Relaxed structures from a DFT study of Pd on Rh's site at the 1/2⟨110⟩ 60° dislocation in Rh (Fm-3m)

They can include metastable forms and reference structures, such as a clean host or a free molecule. Learned potentials proposed many of the starting structures, and made any amorphous part.

The defect in the dipole's cell (PdRh629), relaxed in PBEsol with the first 417 atoms held:
630
Lattice="40.6923 0 -0.6684 1.2043 26.2167 0.6924 0 0 8.0214" pbc="T T T"
Rh 19.523 1.009 -0.283
Rh 39.639 9.877 -0.299
Rh 29.058 0.848 -0.168
Rh 24.29 0.858 -0.246
Rh 25.884 3.016 -0.175
Rh 21.156 3.115 -0.21
Rh 22.783 5.244 -0.15
Rh 38.204 7.618 -0.202
Rh 35.098 9.699 -0.171
Rh 36.579 11.949 -0.233
Rh 33.828 0.95 -0.06
Rh 30.61 3.037 -0.112
Rh 35.337 3.162 -0.056
Rh 27.461 5.187 -0.125
Rh 32.133 5.243 -0.098
Rh 36.815 5.379 -0.078
Rh 33.62 7.463 -0.122
Rh 38.6 1.124 0.007
Rh 40.088 3.338 0.003
Rh 2.021 7.829 0.24
Rh 33.509 24.956 0.602
Rh 0.868 5.543 0.703
Rh 35.343 20.712 0.672
Rh 36.815 22.917 0.705
Rh 38.303 25.131 0.701
Rh 2.701 1.299 0.774
Rh 40.088 20.876 0.786
Rh 41.566 23.092 0.764
Rh 7.524 1.367 0.937
Rh 4.237 3.482 0.891
Rh 40.325 14.306 0.942
Rh 38.699 18.637 0.91
Rh 17.13 1.117 1.041
Rh 12.33 1.321 1.006
Rh 9.119 3.534 1.036
Rh 40.47 7.722 1.049
Rh 38.845 12.043 1.031
Rh 37.264 16.377 1.008
Rh 26.672 0.838 1.121
Rh 21.91 0.917 1.071
Rh 23.523 3.05 1.142
Rh 18.78 3.206 1.115
Rh 13.991 3.427 1.091
Rh 5.761 5.64 1.101
Rh 37.373 9.78 1.11
Rh 35.793 14.118 1.095
Rh 31.446 0.884 1.229
Rh 28.246 3.013 1.191
Rh 25.124 5.201 1.198
Rh 29.797 5.202 1.227
Rh 20.435 5.313 1.179
Rh 34.471 5.305 1.249
Rh 15.682 5.508 1.171
Rh 10.679 5.668 1.161
Rh 31.317 7.41 1.23
Rh 35.918 7.533 1.186
Rh 13.092 7.872 1.235
Rh 32.817 9.634 1.207
Rh 34.31 11.87 1.167
Rh 36.211 1.033 1.312
Rh 32.972 3.09 1.255
Rh 37.709 3.246 1.306
Rh 39.172 5.462 1.281
Rh 8.712 7.89 1.279
Rh 14.644 9.988 1.295
Rh 10.167 10.113 1.344
Rh 4.257 7.856 1.431
Rh 5.706 10.07 1.444
Rh 7.198 12.293 1.428
Rh 11.697 12.292 1.371
Rh 8.709 14.504 1.432
Rh 2.382 25.305 1.436
Rh 2.685 12.212 1.54
Rh 4.172 14.444 1.496
Rh 1.112 16.556 1.548
Rh 5.676 16.668 1.478
Rh 10.244 16.691 1.451
Rh 2.59 18.792 1.498
Rh 7.199 18.879 1.478
Rh 11.812 18.861 1.483
Rh 4.077 21.012 1.474
Rh 13.427 21.012 1.526
Rh 8.749 21.069 1.501
Rh 5.6 23.218 1.488
Rh 7.151 25.407 1.544
Rh 1.209 9.975 1.613
Rh 15.054 23.141 1.586
Rh 10.326 23.24 1.551
Rh 11.919 25.398 1.622
Rh 16.687 25.248 1.658
Rh 31.1 24.913 1.846
Rh 34.413 22.821 1.972
Rh 35.906 25.035 1.999
Rh 0.304 1.219 2.051
Rh 1.797 3.434 2.077
Rh 37.731 20.793 2.1
Rh 39.194 23.009 2.075
Rh 40.692 25.222 2.07
Rh 5.11 1.342 2.204
Rh 40.986 18.722 2.196
Rh 9.931 1.367 2.315
Rh 6.673 3.512 2.323
Rh 3.327 5.594 2.303
Rh 41.111 12.137 2.288
Rh 39.531 16.474 2.272
Rh 36.434 18.532 2.334
Rh 24.29 0.858 2.428
Rh 19.523 1.009 2.391
Rh 14.732 1.227 2.363
Rh 16.392 3.313 2.441
Rh 11.568 3.517 2.406
Rh 39.639 9.877 2.374
Rh 36.579 11.949 2.441
Rh 38.059 14.212 2.351
Rh 35.003 16.28 2.438
Rh 29.058 0.848 2.506
Rh 25.884 3.016 2.499
Rh 21.156 3.115 2.464
Rh 22.783 5.244 2.524
Rh 27.461 5.187 2.549
Rh 18.073 5.403 2.511
Rh 13.223 5.612 2.504
Rh 8.193 5.663 2.482
Rh 38.204 7.618 2.472
Rh 35.098 9.699 2.502
Rh 33.828 0.95 2.613
Rh 30.61 3.037 2.562
Rh 35.337 3.162 2.617
Rh 32.133 5.243 2.576
Rh 36.815 5.379 2.596
Rh 33.62 7.463 2.552
Rh 15.296 7.746 2.563
Rh 10.905 7.923 2.589
Rh 38.6 1.124 2.681
Rh 40.088 3.338 2.677
Rh 6.492 7.859 2.666
Rh 7.936 10.096 2.723
Rh 12.404 10.082 2.652
Rh 9.446 12.31 2.731
Rh 4.946 12.263 2.812
Rh 6.442 14.485 2.795
Rh 10.978 14.492 2.751
Rh 3.393 16.621 2.843
Rh 7.96 16.694 2.798
Rh 12.528 16.655 2.783
Rh 4.893 18.845 2.82
Rh 9.506 18.885 2.816
Rh 1.739 20.95 2.801
Rh 6.413 21.054 2.822
Rh 3.238 23.165 2.794
Rh 4.764 25.371 2.82
Rh 2.021 7.829 2.913
Rh 3.464 10.04 2.855
Rh 1.901 14.385 2.884
Rh 11.086 21.055 2.852
Rh 7.963 23.243 2.859
Rh 12.687 23.206 2.908
Rh 9.538 25.418 2.928
Rh 14.3 25.339 2.979
Rh 35.343 20.712 3.346
Rh 33.509 24.956 3.276
Rh 2.701 1.299 3.447
Rh 0.868 5.543 3.376
Rh 36.815 22.917 3.379
Rh 41.566 23.092 3.438
Rh 38.303 25.131 3.375
Rh 40.088 20.876 3.459
Rh 7.524 1.367 3.611
Rh 4.237 3.482 3.565
Rh 40.325 14.306 3.616
Rh 38.699 18.637 3.584
Rh 21.91 0.917 3.744
Rh 17.13 1.117 3.714
Rh 12.33 1.321 3.679
Rh 9.119 3.534 3.71
Rh 40.47 7.722 3.722
Rh 38.845 12.043 3.705
Rh 37.264 16.377 3.682
Rh 26.672 0.838 3.795
Rh 23.523 3.05 3.816
Rh 18.78 3.206 3.788
Rh 13.991 3.427 3.765
Rh 15.682 5.508 3.845
Rh 5.761 5.64 3.775
Rh 10.679 5.668 3.835
Rh 37.373 9.78 3.784
Rh 34.31 11.87 3.84
Rh 35.793 14.118 3.769
Rh 31.446 0.884 3.903
Rh 28.247 3.013 3.864
Rh 32.972 3.09 3.929
Rh 25.124 5.201 3.871
Rh 29.797 5.202 3.901
Rh 20.435 5.313 3.852
Rh 34.471 5.305 3.923
Rh 31.317 7.41 3.904
Rh 35.918 7.533 3.86
Rh 13.092 7.872 3.909
Rh 32.817 9.634 3.881
Rh 36.211 1.033 3.985
Rh 37.709 3.246 3.98
Rh 39.172 5.462 3.955
Rh 8.712 7.89 3.953
Rh 14.644 9.988 3.969
Rh 10.167 10.113 4.018
Rh 11.697 12.292 4.044
Rh 4.257 7.856 4.105
Rh 5.706 10.07 4.117
Rh 7.198 12.293 4.102
Rh 8.709 14.504 4.106
Rh 10.244 16.691 4.125
Rh 4.077 21.012 4.148
Rh 2.382 25.305 4.11
Rh 2.685 12.212 4.213
Rh 4.172 14.444 4.17
Rh 1.112 16.556 4.222
Rh 5.676 16.668 4.152
Rh 2.59 18.792 4.172
Rh 7.199 18.879 4.152
Rh 11.812 18.861 4.156
Rh 13.427 21.012 4.2
Rh 8.749 21.069 4.175
Rh 5.6 23.218 4.161
Rh 10.326 23.24 4.225
Rh 7.151 25.407 4.217
Rh 1.209 9.975 4.286
Rh 15.054 23.141 4.26
Rh 16.687 25.248 4.332
Rh 11.919 25.398 4.295
Rh 31.1 24.913 4.519
Rh 34.413 22.821 4.646
Rh 0.304 1.219 4.725
Rh 39.194 23.009 4.749
Rh 35.906 25.035 4.672
Rh 40.692 25.222 4.744
Rh 1.797 3.434 4.751
Rh 37.731 20.793 4.774
Rh 5.11 1.342 4.877
Rh 39.531 16.474 4.946
Rh 40.986 18.722 4.87
Rh 14.732 1.227 5.036
Rh 9.931 1.367 4.989
Rh 6.672 3.512 4.996
Rh 3.327 5.594 4.977
Rh 39.639 9.877 5.048
Rh 41.111 12.137 4.962
Rh 38.059 14.212 5.025
Rh 36.434 18.532 5.008
Rh 24.29 0.858 5.102
Rh 19.523 1.009 5.065
Rh 21.156 3.115 5.138
Rh 16.392 3.313 5.115
Rh 11.568 3.517 5.079
Rh 38.204 7.618 5.146
Rh 36.579 11.949 5.114
Rh 35.003 16.28 5.112
Rh 29.058 0.848 5.18
Rh 25.884 3.016 5.173
Rh 30.61 3.037 5.236
Rh 22.783 5.244 5.198
Rh 27.461 5.187 5.223
Rh 32.133 5.243 5.25
Rh 18.073 5.403 5.184
Rh 13.223 5.612 5.177
Rh 8.193 5.663 5.156
Rh 33.62 7.463 5.226
Rh 15.296 7.746 5.237
Rh 35.098 9.699 5.176
Rh 33.828 0.95 5.287
Rh 35.337 3.162 5.291
Rh 40.088 3.338 5.35
Rh 36.815 5.379 5.27
Rh 6.492 7.859 5.34
Rh 10.905 7.923 5.263
Rh 12.404 10.082 5.325
Rh 38.6 1.124 5.354
Rh 7.936 10.096 5.397
Rh 9.446 12.31 5.404
Rh 10.978 14.492 5.425
Rh 3.464 10.04 5.529
Rh 4.946 12.263 5.486
Rh 6.442 14.485 5.469
Rh 3.393 16.621 5.517
Rh 7.96 16.694 5.472
Rh 12.528 16.655 5.456
Rh 4.893 18.845 5.494
Rh 9.506 18.885 5.49
Rh 1.739 20.95 5.475
Rh 6.413 21.054 5.496
Rh 11.086 21.055 5.526
Rh 3.238 23.165 5.468
Rh 7.963 23.243 5.533
Rh 4.764 25.371 5.494
Rh 2.021 7.829 5.587
Rh 1.901 14.385 5.557
Rh 12.687 23.206 5.582
Rh 9.538 25.418 5.602
Rh 14.3 25.339 5.653
Rh 33.509 24.956 5.95
Rh 0.868 5.543 6.05
Rh 35.343 20.712 6.02
Rh 38.303 25.131 6.049
Rh 2.701 1.299 6.121
Rh 40.088 20.876 6.133
Rh 36.815 22.917 6.052
Rh 41.566 23.092 6.112
Rh 4.237 3.482 6.239
Rh 7.524 1.367 6.284
Rh 40.325 14.306 6.29
Rh 38.699 18.637 6.258
Rh 21.91 0.917 6.418
Rh 17.13 1.117 6.388
Rh 12.33 1.321 6.353
Rh 13.991 3.427 6.438
Rh 9.119 3.534 6.383
Rh 5.761 5.64 6.449
Rh 40.47 7.722 6.396
Rh 38.845 12.043 6.378
Rh 35.793 14.118 6.442
Rh 37.264 16.377 6.356
Rh 26.672 0.838 6.469
Rh 23.523 3.05 6.489
Rh 28.247 3.013 6.538
Rh 18.78 3.206 6.462
Rh 25.124 5.201 6.545
Rh 20.435 5.313 6.526
Rh 15.682 5.508 6.518
Rh 10.679 5.668 6.509
Rh 35.918 7.533 6.533
Rh 37.373 9.78 6.457
Rh 34.31 11.87 6.514
Rh 31.446 0.884 6.576
Rh 32.972 3.09 6.603
Rh 29.797 5.202 6.575
Rh 34.471 5.305 6.596
Rh 39.172 5.462 6.629
Rh 31.317 7.41 6.577
Rh 8.712 7.89 6.627
Rh 13.092 7.872 6.583
Rh 32.817 9.634 6.554
Rh 14.644 9.988 6.643
Rh 36.211 1.033 6.659
Rh 37.709 3.246 6.654
Rh 10.167 10.113 6.691
Rh 11.697 12.292 6.718
Rh 4.257 7.856 6.778
Rh 5.706 10.071 6.791
Rh 7.198 12.293 6.775
Rh 4.172 14.444 6.843
Rh 8.709 14.504 6.78
Rh 5.676 16.668 6.826
Rh 10.244 16.691 6.799
Rh 2.59 18.792 6.846
Rh 7.199 18.879 6.826
Rh 11.812 18.861 6.83
Rh 4.077 21.012 6.821
Rh 8.749 21.069 6.848
Rh 5.6 23.218 6.835
Rh 2.382 25.305 6.784
Rh 2.685 12.212 6.887
Rh 1.112 16.556 6.895
Rh 13.427 21.012 6.874
Rh 15.054 23.141 6.934
Rh 10.326 23.24 6.898
Rh 7.151 25.407 6.891
Rh 1.209 9.975 6.96
Rh 16.687 25.248 7.006
Rh 11.919 25.398 6.969
Rh 31.1 24.913 7.193
Rh 34.413 22.821 7.319
Rh 35.906 25.035 7.346
Rh 0.304 1.219 7.398
Rh 1.797 3.434 7.424
Rh 37.731 20.793 7.447
Rh 39.194 23.009 7.422
Rh 40.692 25.222 7.417
Rh 40.986 18.722 7.544
Rh 5.11 1.342 7.551
Rh 41.111 12.137 7.635
Rh 39.531 16.474 7.62
Rh 14.732 1.227 7.71
Rh 9.931 1.367 7.662
Rh 6.672 3.512 7.67
Rh 3.327 5.594 7.651
Rh 38.059 14.212 7.698
Rh 36.434 18.532 7.681
Rh 16.392 3.313 7.788
Rh 11.568 3.517 7.753
Rh 8.193 5.663 7.829
Rh 35.003 16.28 7.785
Rh 18.073 5.403 7.858
Rh 13.223 5.612 7.851
Rh 15.296 7.746 7.911
Rh 10.905 7.924 7.936
Rh 6.492 7.859 8.014
Rh 12.404 10.082 7.999
Rh 7.936 10.096 8.07
Rh 9.446 12.31 8.078
Rh 6.442 14.485 8.143
Rh 10.978 14.492 8.1
Rh 7.96 16.694 8.146
Rh 12.528 16.655 8.131
Rh 1.739 20.95 8.149
Rh 3.238 23.165 8.142
Rh 3.464 10.04 8.202
Rh 4.946 12.263 8.16
Rh 1.901 14.385 8.232
Rh 3.393 16.621 8.191
Rh 4.893 18.845 8.168
Rh 9.506 18.885 8.164
Rh 6.413 21.054 8.171
Rh 11.086 21.055 8.2
Rh 7.963 23.243 8.207
Rh 4.764 25.371 8.168
Rh 12.687 23.206 8.256
Rh 14.3 25.339 8.327
Rh 9.538 25.418 8.276
Rh 33.527 14.042 -0.163
Rh 24.399 7.394 -0.107
Rh 29.012 7.377 -0.103
Rh 19.805 7.524 -0.113
Rh 25.967 9.562 -0.076
Rh 30.535 9.587 -0.103
Rh 21.405 9.664 -0.067
Rh 27.503 11.75 -0.058
Rh 32.039 11.811 -0.12
Rh 29.015 13.961 -0.053
Rh 22.964 11.807 -0.027
Rh 24.518 13.946 0.01
Rh 26.055 16.143 0.039
Rh 21.557 16.274 0.093
Rh 27.502 18.365 0.098
Rh 23.121 18.403 0.153
Rh 25.531 20.593 0.22
Rh 30.448 20.615 0.274
Rh 27.093 22.722 0.341
Rh 22.218 22.832 0.286
Rh 23.88 24.935 0.371
Rh 28.686 24.889 0.439
Rh 31.973 22.773 0.484
Rh 34.19 18.426 1.138
Rh 22.097 7.447 1.226
Rh 26.705 7.37 1.234
Rh 17.535 7.624 1.223
Rh 31.267 13.992 1.237
Rh 32.748 16.214 1.195
Rh 23.683 9.597 1.266
Rh 28.251 9.56 1.251
Rh 19.139 9.757 1.275
Rh 25.234 11.761 1.296
Rh 29.77 11.77 1.254
Rh 20.7 11.896 1.32
Rh 16.198 12.118 1.341
Rh 26.767 13.944 1.318
Rh 28.276 16.159 1.325
Rh 22.264 14.035 1.354
Rh 17.765 14.254 1.383
Rh 13.248 14.443 1.403
Rh 23.807 16.177 1.416
Rh 19.325 16.388 1.43
Rh 14.805 16.589 1.442
Rh 29.72 18.397 1.384
Rh 25.309 18.33 1.458
Rh 20.914 18.513 1.49
Rh 16.405 18.732 1.49
Rh 22.98 20.648 1.547
Rh 18.137 20.854 1.54
Rh 28.016 20.592 1.569
Rh 24.641 22.738 1.645
Rh 19.817 22.945 1.609
Rh 32.883 20.66 1.744
Rh 29.537 22.743 1.727
Rh 26.279 24.888 1.735
Rh 21.477 25.031 1.687
Rh 33.526 14.042 2.511
Rh 24.399 7.395 2.567
Rh 29.012 7.377 2.571
Rh 19.806 7.524 2.56
Rh 25.966 9.567 2.598
Rh 30.535 9.587 2.571
Rh 21.406 9.666 2.607
Rh 16.886 9.868 2.619
Rh 27.504 11.75 2.616
Rh 22.964 11.811 2.646
Rh 32.039 11.811 2.554
Rh 29.016 13.961 2.621
Rh 30.503 16.185 2.607
Rh 31.954 18.398 2.62
Rh 18.446 12.002 2.666
Rh 13.949 12.223 2.691
Rh 24.516 13.961 2.676
Rh 20.014 14.137 2.708
Rh 15.511 14.361 2.73
Rh 26.049 16.14 2.705
Rh 21.565 16.271 2.757
Rh 17.075 16.499 2.775
Rh 23.122 18.39 2.818
Rh 27.501 18.367 2.773
Rh 18.674 18.634 2.828
Rh 14.115 18.808 2.824
Rh 25.526 20.585 2.89
Rh 30.449 20.614 2.948
Rh 20.525 20.751 2.88
Rh 15.775 20.943 2.872
Rh 17.43 23.051 2.936
Rh 27.09 22.72 3.014
Rh 22.22 22.829 2.959
Rh 23.879 24.935 3.044
Rh 19.08 25.14 3.009
Rh 28.685 24.888 3.113
Rh 31.973 22.773 3.157
Rh 34.191 18.426 3.811
Rh 22.097 7.447 3.9
Rh 26.705 7.37 3.907
Rh 17.535 7.624 3.897
Rh 23.683 9.598 3.94
Rh 28.251 9.56 3.925
Rh 19.139 9.757 3.948
Rh 29.77 11.77 3.928
Rh 31.267 13.992 3.911
Rh 32.748 16.214 3.869
Rh 25.234 11.76 3.971
Rh 20.7 11.895 3.992
Rh 16.198 12.118 4.015
Rh 26.768 13.943 3.99
Rh 22.263 14.034 4.034
Rh 28.276 16.159 4.002
Rh 17.765 14.254 4.057
Rh 13.248 14.443 4.076
Rh 23.81 16.169 4.054
Rh 19.326 16.389 4.107
Rh 14.805 16.589 4.117
Rh 25.308 18.328 4.141
Rh 29.72 18.396 4.059
Rh 20.915 18.513 4.161
Rh 16.405 18.732 4.164
Rh 22.979 20.647 4.224
Rh 28.017 20.592 4.243
Rh 18.136 20.854 4.214
Rh 24.64 22.738 4.319
Rh 19.817 22.944 4.283
Rh 32.883 20.661 4.418
Rh 29.537 22.743 4.4
Rh 26.279 24.888 4.409
Rh 21.478 25.031 4.361
Rh 24.398 7.394 5.24
Rh 29.012 7.377 5.245
Rh 19.805 7.524 5.235
Rh 30.535 9.587 5.245
Rh 32.039 11.811 5.227
Rh 33.526 14.042 5.184
Rh 25.967 9.562 5.271
Rh 21.405 9.664 5.28
Rh 16.886 9.868 5.293
Rh 27.503 11.75 5.291
Rh 22.964 11.807 5.319
Rh 18.446 12.002 5.34
Rh 24.519 13.944 5.34
Rh 29.015 13.961 5.296
Rh 30.507 16.184 5.28
Rh 31.955 18.399 5.294
Rh 13.949 12.223 5.365
Rh 20.013 14.139 5.382
Rh 15.511 14.36 5.404
Rh 26.056 16.138 5.369
Rh 21.557 16.27 5.42
Rh 17.071 16.499 5.449
Rh 27.501 18.364 5.446
Rh 23.124 18.401 5.486
Rh 18.676 18.634 5.502
Rh 14.114 18.808 5.498
Rh 15.774 20.943 5.545
Rh 25.534 20.594 5.561
Rh 30.449 20.614 5.622
Rh 20.525 20.749 5.555
Rh 22.217 22.832 5.633
Rh 17.43 23.051 5.609
Rh 27.094 22.723 5.688
Rh 23.879 24.935 5.718
Rh 19.079 25.14 5.683
Rh 31.973 22.773 5.831
Rh 28.686 24.889 5.786
Rh 32.747 16.215 6.543
Rh 34.191 18.426 6.485
Rh 22.096 7.446 6.574
Rh 26.705 7.371 6.581
Rh 17.534 7.623 6.571
Rh 23.683 9.597 6.614
Rh 28.251 9.561 6.599
Rh 19.14 9.759 6.622
Rh 25.234 11.759 6.645
Rh 29.77 11.77 6.601
Rh 31.266 13.992 6.585
Rh 20.701 11.896 6.667
Rh 16.198 12.118 6.688
Rh 26.762 13.948 6.666
Rh 22.256 14.012 6.704
Rh 17.765 14.255 6.731
Pd 23.804 16.167 6.746
Rh 28.276 16.16 6.675
Rh 29.72 18.397 6.732
Rh 13.247 14.443 6.75
Rh 19.325 16.388 6.779
Rh 14.805 16.589 6.79
Rh 25.304 18.353 6.813
Rh 20.919 18.507 6.835
Rh 16.405 18.732 6.837
Rh 22.986 20.649 6.895
Rh 28.017 20.592 6.916
Rh 18.136 20.854 6.888
Rh 24.643 22.742 6.992
Rh 19.817 22.944 6.957
Rh 21.478 25.03 7.035
Rh 32.883 20.661 7.092
Rh 29.538 22.744 7.074
Rh 26.28 24.889 7.083
Rh 16.886 9.868 7.966
Rh 18.446 12.002 8.014
Rh 13.949 12.223 8.038
Rh 30.507 16.184 7.954
Rh 31.955 18.399 7.968
Rh 20.014 14.14 8.056
Rh 15.511 14.36 8.078
Rh 17.071 16.499 8.123
Rh 18.676 18.634 8.174
Rh 14.114 18.808 8.171
Rh 20.526 20.749 8.228
Rh 15.775 20.943 8.219
Rh 17.43 23.051 8.283
Rh 19.079 25.14 8.357
